Relaxed point defects in Ge3Si (P-4m2)

Each is one defect in a periodic cell, named by the atoms that it adds and removes. Nearby atoms may have rearranged, and its site needn't be the most stable one. Unless it was free, the lattice is the bulk crystal's, which may come from another functional.

One interstitial Pd atom (Ge72PdSi24), loosely relaxed in r2SCAN:
97
Lattice="7.9324 0 -11.2091 3.9662 11.8987 -5.6045 7.9324 3.9662 11.2091" pbc="T T T"
Ge 9.924 11.901 -12.651
Ge 9.908 7.932 -12.644
Ge 13.892 11.9 -12.557
Ge 11.87 7.929 -11.183
Ge 11.884 11.9 -11.194
Ge 7.912 2.046 -9.783
Ge 11.887 5.945 -9.764
Ge 7.93 5.955 -9.78
Ge 7.936 9.921 -9.786
Ge 11.886 9.927 -9.765
Ge 15.858 13.885 -9.775
Si 9.932 2.078 -8.357
Si 9.906 5.953 -8.403
Si 9.904 9.92 -8.399
Si 13.877 9.915 -8.41
Si 13.875 13.877 -8.407
Ge 5.957 7.932 -7.055
Ge 5.926 11.902 -7.078
Ge 5.943 3.968 -7.038
Ge 9.899 4.022 -6.975
Ge 9.917 7.939 -7.045
Ge 13.876 7.936 -7.039
Ge 9.892 11.897 -7.018
Ge 13.873 11.899 -7.036
Ge 3.973 0 -5.615
Ge 7.904 3.971 -5.576
Ge 11.904 3.975 -5.588
Ge 7.937 7.923 -5.623
Ge 11.895 7.939 -5.611
Ge 7.895 11.901 -5.58
Ge 11.888 11.901 -5.605
Ge 15.858 11.898 -5.608
Ge 3.97 1.985 -4.182
Ge 7.917 1.981 -4.155
Ge 3.967 5.952 -4.181
Ge 7.926 5.967 -4.163
Ge 11.894 5.967 -4.169
Ge 3.94 9.86 -4.18
Ge 11.905 9.922 -4.175
Ge 15.864 9.922 -4.173
Ge 11.903 13.888 -4.17
Ge 15.859 13.882 -4.169
Ge 7.936 9.875 -4.149
Pd 5.63 11.885 -3.875
Si 5.935 1.969 -2.791
Si 5.943 5.938 -2.805
Si 9.912 5.95 -2.801
Si 13.874 5.966 -2.811
Si 9.928 9.906 -2.804
Si 13.881 9.918 -2.809
Si 13.881 13.876 -2.802
Si 17.841 13.876 -2.806
Si 5.961 9.804 -2.748
Ge 13.801 3.967 -1.474
Ge 1.993 3.971 -1.45
Ge 5.946 3.962 -1.439
Ge 9.899 3.968 -1.434
Ge 5.933 7.87 -1.372
Ge 9.913 7.932 -1.426
Ge 13.876 7.943 -1.434
Ge 9.922 11.897 -1.443
Ge 13.879 11.898 -1.43
Ge 15.785 3.963 -0.092
Ge 3.97 3.982 -0.016
Ge 7.922 3.966 -0.001
Ge 11.868 3.967 0.009
Ge 7.937 7.92 0.016
Ge 11.896 7.933 0.002
Ge 15.872 7.956 -0.031
Ge 7.964 11.894 0.011
Ge 11.896 11.896 -0.003
Ge 15.863 11.899 -0.002
Ge 7.933 5.944 1.445
Ge 11.894 5.957 1.438
Ge 7.932 9.911 1.439
Ge 11.891 9.919 1.434
Ge 11.893 13.885 1.428
Ge 3.976 2.036 1.451
Si 5.962 1.986 2.804
Si 5.944 5.945 2.804
Si 9.915 5.939 2.807
Si 13.88 5.95 2.798
Si 9.91 9.901 2.803
Si 13.88 9.908 2.792
Si 9.907 13.864 2.791
Si 13.884 13.873 2.779
Ge 5.948 3.969 4.178
Ge 9.917 3.962 4.176
Ge 9.913 7.926 4.176
Ge 9.906 11.89 4.166
Ge 7.932 3.969 5.605
Ge 7.926 7.936 5.6
Ge 11.898 7.928 5.601
Ge 11.903 11.878 5.57
Ge 7.927 5.959 7.033
Si 9.917 5.955 8.384
Si 9.919 9.918 8.395

One interstitial Pd atom (Ge72PdSi24, charge +1, atomic moments summing to 0.7 μB), loosely relaxed in r2SCAN:
97
Lattice="7.9324 0 -11.2091 3.9662 11.8987 -5.6045 7.9324 3.9662 11.2091" pbc="T T T"
Ge 9.908 7.926 -12.633
Ge 9.907 11.897 -12.64
Ge 13.879 11.877 -12.554
Ge 11.868 7.933 -11.184
Ge 11.868 11.902 -11.193
Ge 7.889 2.036 -9.773
Ge 11.892 5.938 -9.758
Ge 7.93 5.953 -9.774
Ge 7.927 9.923 -9.779
Ge 11.883 9.92 -9.758
Ge 15.854 13.885 -9.773
Si 9.901 5.963 -8.401
Si 9.892 9.921 -8.396
Si 13.87 9.92 -8.405
Si 13.87 13.872 -8.402
Si 9.927 2.069 -8.349
Ge 5.921 11.899 -7.064
Ge 5.939 3.968 -7.03
Ge 9.903 4.017 -6.976
Ge 5.953 7.929 -7.045
Ge 9.912 7.942 -7.034
Ge 13.875 7.938 -7.032
Ge 9.897 11.894 -7.016
Ge 13.876 11.898 -7.026
Ge 7.902 3.968 -5.578
Ge 11.9 3.981 -5.584
Ge 7.925 7.919 -5.606
Ge 11.887 7.943 -5.606
Ge 7.901 11.891 -5.575
Ge 11.887 11.898 -5.597
Ge 15.857 11.897 -5.594
Ge 3.966 1.99 -4.17
Ge 7.917 1.98 -4.152
Ge 3.963 5.948 -4.168
Ge 7.925 5.954 -4.155
Ge 11.886 5.973 -4.167
Ge 3.926 9.866 -4.169
Ge 11.904 9.92 -4.166
Ge 15.864 9.919 -4.161
Ge 11.906 13.881 -4.162
Ge 15.857 13.878 -4.159
Ge 7.95 9.874 -4.138
Pd 5.581 11.906 -3.912
Si 5.932 1.967 -2.786
Si 1.982 5.948 -2.802
Si 5.934 5.926 -2.794
Si 9.904 5.947 -2.792
Si 13.865 5.968 -2.813
Si 9.934 9.902 -2.787
Si 13.879 9.915 -2.802
Si 9.93 13.886 -2.79
Si 13.875 13.879 -2.791
Si 17.831 13.878 -2.792
Si 5.961 9.823 -2.741
Ge 13.779 3.968 -1.481
Ge 5.945 3.949 -1.421
Ge 1.986 3.963 -1.435
Ge 9.896 3.962 -1.43
Ge 5.933 7.863 -1.373
Ge 9.913 7.924 -1.411
Ge 13.869 7.938 -1.426
Ge 9.926 11.893 -1.431
Ge 13.879 11.894 -1.424
Ge 15.754 3.969 -0.102
Ge 3.958 3.973 -0.002
Ge 7.918 3.962 0.011
Ge 11.856 3.964 0.02
Ge 7.931 7.927 0.02
Ge 11.894 7.931 0.013
Ge 15.864 7.956 -0.023
Ge 7.959 11.904 0.01
Ge 11.896 11.899 0.004
Ge 15.855 11.906 0.003
Ge 11.886 5.951 1.449
Ge 7.924 9.913 1.444
Ge 11.892 9.917 1.441
Ge 11.891 13.885 1.433
Ge 3.982 2.011 1.466
Ge 7.929 5.941 1.451
Si 9.905 5.948 2.814
Si 5.94 5.952 2.811
Si 13.865 5.953 2.809
Si 9.908 9.911 2.803
Si 13.878 9.911 2.798
Si 9.899 13.864 2.793
Si 13.874 13.873 2.792
Ge 5.949 3.968 4.185
Ge 9.911 3.964 4.182
Ge 9.906 7.933 4.182
Ge 9.903 11.894 4.175
Ge 7.926 3.973 5.61
Ge 11.89 3.974 5.605
Ge 7.922 7.938 5.608
Ge 11.891 7.932 5.605
Ge 11.898 11.878 5.586
Ge 7.926 5.959 7.041
Si 9.912 5.953 8.395
